Relaxed structures from a DFT study of SiH2N(CH3)2 adsorbed on Si-terminated tetragonal WSi2(112)

They can include metastable forms and reference structures, such as a clean host or a free molecule. Learned potentials proposed many of the starting structures, and made any amorphous part.

A slab (C2H8NSi61W24), relaxed in rev-vdW-DF2 with the first 48 atoms held:
96
Lattice="12.8777 0 0 -3.2607 9.6582 0 0 0 25" pbc="T T F"
Si 3.079 3.092 6
Si 9.518 3.092 6
Si -0.154 6.311 6
Si 6.285 6.311 6
Si 3.051 9.531 6
Si 9.49 9.531 6
Si 5.51 2.3 6.67
Si 11.949 2.3 6.67
Si 2.276 5.519 6.67
Si 8.715 5.519 6.67
Si -0.957 8.739 6.67
Si 5.482 8.739 6.67
W 1.479 1.485 7.322
W 7.918 1.485 7.322
W 4.685 4.705 7.322
W 11.124 4.705 7.322
W 1.451 7.924 7.322
W 7.89 7.924 7.322
Si 3.887 0.671 7.973
Si 10.326 0.671 7.973
Si 0.654 3.89 7.973
Si 7.093 3.89 7.973
Si 3.86 7.109 7.973
Si 10.299 7.109 7.973
Si 3.085 3.098 8.643
Si 9.524 3.098 8.643
Si -0.148 6.317 8.643
Si 6.29 6.317 8.643
Si 3.057 9.537 8.643
Si 9.496 9.537 8.643
W 5.493 2.283 9.294
W 11.932 2.283 9.294
W 2.26 5.503 9.294
W 8.699 5.503 9.294
W -0.973 8.722 9.294
W 5.465 8.722 9.294
Si 1.462 1.468 9.946
Si 7.901 1.468 9.946
Si 4.668 4.688 9.946
Si 11.107 4.688 9.946
Si 1.435 7.907 9.946
Si 7.874 7.907 9.946
Si 3.893 0.676 10.616
Si 10.332 0.676 10.616
Si 0.66 3.896 10.616
Si 7.099 3.896 10.616
Si 3.866 7.115 10.616
Si 10.304 7.115 10.616
W 3.082 3.083 11.267
W 9.515 3.087 11.263
W -0.16 6.312 11.27
W 6.282 6.315 11.265
W 3.051 9.528 11.27
W 9.49 9.531 11.275
Si 5.508 2.297 11.88
Si 11.93 2.303 11.872
Si 2.275 5.515 11.882
Si 8.708 5.526 11.879
Si -0.963 8.731 11.882
Si 5.481 8.732 11.948
Si 1.492 1.471 12.715
Si 7.905 1.452 12.773
Si 4.663 4.672 12.778
Si 11.11 4.669 12.768
Si 1.433 7.887 12.756
Si 7.857 7.9 12.793
W 3.916 0.701 13.185
W 10.37 0.718 13.229
W 0.691 3.92 13.172
W 7.118 3.926 13.178
W 3.869 7.128 13.158
W 10.331 7.135 13.186
Si 3.077 3.06 13.886
Si 9.524 3.061 13.852
Si -0.154 6.244 13.887
Si 6.285 6.295 13.878
Si 3.063 9.5 13.881
Si 9.506 9.482 13.855
Si -0.605 2.159 14.417
Si 5.651 2.266 14.389
Si 8.906 5.432 14.39
Si 2.429 5.475 14.389
Si -0.715 8.616 14.387
Si 5.504 8.628 14.572
Si 10.362 0.557 15.799
N 11.826 1.908 16.234
H 10.465 3.54 16.349
H 7.739 9.078 16.543
H 0.435 0.424 16.573
H 9.312 1.196 16.659
C 11.323 3.133 16.9
H -0.763 3.9 16.93
C 0.064 1.348 17.036
H 0.891 2.075 17.096
H 11.003 2.888 17.924
H -0.296 1.118 18.051

A slab (C2H8NSi61W24), relaxed in rev-vdW-DF2 with the first 48 atoms held:
96
Lattice="12.8777 0 0 -3.2607 9.6582 0 0 0 25" pbc="T T F"
Si 3.079 3.092 6
Si 9.518 3.092 6
Si -0.154 6.311 6
Si 6.285 6.311 6
Si 3.051 9.531 6
Si 9.49 9.531 6
Si 5.51 2.3 6.67
Si 11.949 2.3 6.67
Si 2.276 5.519 6.67
Si 8.715 5.519 6.67
Si -0.957 8.739 6.67
Si 5.482 8.739 6.67
W 1.479 1.485 7.322
W 7.918 1.485 7.322
W 4.685 4.705 7.322
W 11.124 4.705 7.322
W 1.451 7.924 7.322
W 7.89 7.924 7.322
Si 3.887 0.671 7.973
Si 10.326 0.671 7.973
Si 0.654 3.89 7.973
Si 7.093 3.89 7.973
Si 3.86 7.109 7.973
Si 10.299 7.109 7.973
Si 3.085 3.098 8.643
Si 9.524 3.098 8.643
Si -0.148 6.317 8.643
Si 6.29 6.317 8.643
Si 3.057 9.537 8.643
Si 9.496 9.537 8.643
W 5.493 2.283 9.294
W 11.932 2.283 9.294
W 2.26 5.503 9.294
W 8.699 5.503 9.294
W -0.973 8.722 9.294
W 5.465 8.722 9.294
Si 1.462 1.468 9.946
Si 7.901 1.468 9.946
Si 4.668 4.688 9.946
Si 11.107 4.688 9.946
Si 1.435 7.907 9.946
Si 7.874 7.907 9.946
Si 3.893 0.676 10.616
Si 10.332 0.676 10.616
Si 0.66 3.896 10.616
Si 7.099 3.896 10.616
Si 3.866 7.115 10.616
Si 10.304 7.115 10.616
W 3.076 3.088 11.275
W 9.505 3.09 11.302
W -0.161 6.303 11.274
W 6.289 6.294 11.277
W 3.051 9.534 11.282
W 9.487 9.525 11.276
Si 5.492 2.315 11.85
Si 11.944 2.29 11.892
Si 2.274 5.512 11.887
Si 8.699 5.529 11.889
Si -0.964 8.739 11.875
Si 5.489 8.725 11.89
Si 7.913 1.442 12.725
Si 11.144 4.67 12.706
Si 1.43 7.874 12.745
Si 1.465 1.446 12.76
Si 4.659 4.664 12.764
Si 7.895 7.898 12.767
W 3.911 0.697 13.174
W 10.355 0.702 13.189
W 0.689 3.925 13.186
W 3.895 7.133 13.174
W 10.351 7.159 13.177
W 7.104 3.925 13.266
Si 6.295 6.319 13.848
Si 3.091 3.037 13.889
Si 9.505 2.998 13.928
Si -0.134 6.261 13.896
Si 3.051 9.419 13.874
Si 9.501 9.479 13.897
Si 5.784 2.025 14.356
Si -0.659 2.175 14.403
Si 9.184 5.334 14.365
Si 2.508 5.418 14.413
Si -0.703 8.63 14.374
Si 5.695 8.645 14.427
Si 6.524 4.14 15.728
H 7.986 1.667 16.171
N 5.97 2.357 16.229
H 5.293 4.865 16.196
H 3.954 2.844 16.671
C 7.094 1.576 16.809
H 7.584 4.424 16.762
H 6.815 0.513 16.877
H 4.436 1.175 17.099
C 4.764 2.226 17.078
H 7.326 1.964 17.813
H 4.998 2.562 18.1

A slab (C2H8NSi61W24), relaxed in rev-vdW-DF2 with the first 48 atoms held:
96
Lattice="12.8777 0 0 -3.2607 9.6582 0 0 0 25" pbc="T T F"
Si 3.079 3.092 6
Si 9.518 3.092 6
Si -0.154 6.311 6
Si 6.285 6.311 6
Si 3.051 9.531 6
Si 9.49 9.531 6
Si 5.51 2.3 6.67
Si 11.949 2.3 6.67
Si 2.276 5.519 6.67
Si 8.715 5.519 6.67
Si -0.957 8.739 6.67
Si 5.482 8.739 6.67
W 1.479 1.485 7.322
W 7.918 1.485 7.322
W 4.685 4.705 7.322
W 11.124 4.705 7.322
W 1.451 7.924 7.322
W 7.89 7.924 7.322
Si 3.887 0.671 7.973
Si 10.326 0.671 7.973
Si 0.654 3.89 7.973
Si 7.093 3.89 7.973
Si 3.86 7.109 7.973
Si 10.299 7.109 7.973
Si 3.085 3.098 8.643
Si 9.524 3.098 8.643
Si -0.148 6.317 8.643
Si 6.29 6.317 8.643
Si 3.057 9.537 8.643
Si 9.496 9.537 8.643
W 5.493 2.283 9.294
W 11.932 2.283 9.294
W 2.26 5.503 9.294
W 8.699 5.503 9.294
W -0.973 8.722 9.294
W 5.465 8.722 9.294
Si 1.462 1.468 9.946
Si 7.901 1.468 9.946
Si 4.668 4.688 9.946
Si 11.107 4.688 9.946
Si 1.435 7.907 9.946
Si 7.874 7.907 9.946
Si 3.893 0.676 10.616
Si 10.332 0.676 10.616
Si 0.66 3.896 10.616
Si 7.099 3.896 10.616
Si 3.866 7.115 10.616
Si 10.304 7.115 10.616
W 3.077 3.089 11.273
W 9.509 3.091 11.277
W -0.155 6.306 11.268
W 6.286 6.298 11.273
W 3.052 9.536 11.277
W 9.487 9.528 11.271
Si 5.504 2.312 11.852
Si 11.939 2.295 11.884
Si 2.273 5.517 11.884
Si 8.704 5.516 11.938
Si -0.963 8.737 11.873
Si 5.482 8.733 11.886
Si 11.122 4.689 12.726
Si 1.458 1.445 12.756
Si 7.91 1.45 12.76
Si 4.665 4.67 12.78
Si 1.431 7.886 12.758
Si 7.886 7.884 12.768
W 3.907 0.702 13.172
W 10.355 0.702 13.188
W 0.679 3.923 13.183
W 3.888 7.14 13.18
W 10.346 7.154 13.168
W 7.118 3.918 13.268
Si 3.078 3.049 13.874
Si 9.536 3.041 13.88
Si -0.144 6.269 13.887
Si 6.288 6.275 13.874
Si 3.052 9.47 13.87
Si 9.494 9.472 13.891
Si 5.696 2.125 14.386
Si -0.681 2.182 14.391
Si 2.473 5.439 14.398
Si 5.71 8.627 14.403
Si -0.758 8.659 14.367
Si 9.11 5.406 14.514
Si 7.21 3.841 15.825
N 5.907 2.409 16.25
H 4.314 3.804 16.437
H 7.408 0.925 16.505
H 8.374 3.246 16.567
H 6.614 4.905 16.701
H 5.765 0.431 17.026
C 6.486 1.264 16.995
H 3.92 2.138 16.968
C 4.702 2.914 16.952
H 6.725 1.583 18.021
H 4.973 3.191 17.982
